Relaxed structures: Al0.3125Ga0.6875As/In0.3125Ga0.6875As0.8125P0.1875 on GaAs(001)

Each layer is strained to the substrate's lattice, and an alloy is one quasirandom cell.

A superlattice of the two layers (Al9As44Ga30In9P4), relaxed in r2SCAN:
96
Lattice="7.9917 0 0 0 7.9917 0 0 0 34.4939" pbc="T T T"
Al 3.978 0.027 0.75
Al 0.01 4.027 0.702
Ga 3.976 3.985 0.736
Al 0.011 7.972 0.752
As 5.99 0.006 2.134
As 1.984 4.015 2.148
As 6 3.996 2.117
As 1.996 7.977 2.166
Al 5.996 2.004 3.54
Ga 5.987 5.992 3.538
Ga 1.992 2.003 3.552
Ga 2.003 5.992 3.575
As 3.998 2.002 4.949
As 7.986 2.002 4.956
As 4.004 5.993 4.965
As 7.982 5.993 4.955
Ga 3.996 0.003 6.365
Ga 7.99 -0.001 6.362
Ga 3.996 3.995 6.365
Ga 7.99 3.999 6.362
As 1.995 0.002 7.771
As 5.995 0.001 7.772
As 1.995 3.996 7.765
As 5.995 3.996 7.766
Al 1.991 2.004 9.174
Ga 5.996 2.003 9.173
Ga 1.994 5.989 9.171
Ga 5.997 5.989 9.175
As 3.995 1.998 10.57
As 7.99 2.009 10.59
As 0 5.983 10.595
As 3.995 5.993 10.575
Al 4.002 0.002 11.974
Al 7.985 0.003 11.978
Ga 3.999 3.995 11.979
Al 7.983 3.993 12.02
As 2.002 0.009 13.361
As 5.99 0.003 13.382
As 2.018 3.985 13.404
As 5.969 3.989 13.424
Ga 2.023 1.977 14.814
Al 5.969 1.976 14.823
Ga 2.017 6.012 14.771
Ga 5.975 6.01 14.811
As 0.021 5.994 16.14
As 0.001 1.995 16.161
As 3.974 6.08 16.223
As 3.995 1.898 16.268
In 0.034 4.003 17.777
In 3.975 4.011 17.769
In 0.027 7.981 17.782
Ga 3.971 7.962 17.774
As 5.998 4.086 19.349
As 5.9 7.901 19.255
As 2.094 7.99 19.347
As 2.009 3.992 19.438
Ga 2.058 1.979 20.799
In 5.95 1.975 20.811
Ga 2.013 6.01 20.793
Ga 5.982 6.015 20.787
As 0.003 6.009 22.21
As 3.996 5.995 22.212
As 0.113 1.986 22.252
P 3.891 1.994 22.254
Ga 0.039 0.002 23.642
Ga 3.959 0.045 23.575
Ga 3.962 3.948 23.576
Ga 0.04 3.993 23.645
As 5.971 0.09 24.941
As 5.961 3.9 24.966
As 2.041 4.003 25.077
As 2.026 7.984 25.054
Ga 2.057 1.98 26.473
Ga 5.926 1.976 26.46
Ga 2.069 6.011 26.474
In 5.925 6.007 26.474
As 7.985 1.995 27.784
P 3.991 1.905 27.871
As 0.109 5.99 27.866
P 3.883 6.087 27.953
Ga 3.946 0.009 29.334
In 3.955 3.982 29.344
In 0.037 0.021 29.446
In 0.049 3.968 29.447
As 5.863 7.916 30.841
As 5.966 4.079 30.947
As 2.122 0.042 30.979
As 2.04 3.962 31.081
In 5.924 1.974 32.422
Ga 2.034 6.02 32.379
Ga 5.953 6.023 32.367
Ga 2.079 1.98 32.48
As 3.995 6.008 33.834
As 7.987 6.026 33.76
As 0.084 1.98 33.876
P 3.916 1.997 33.945
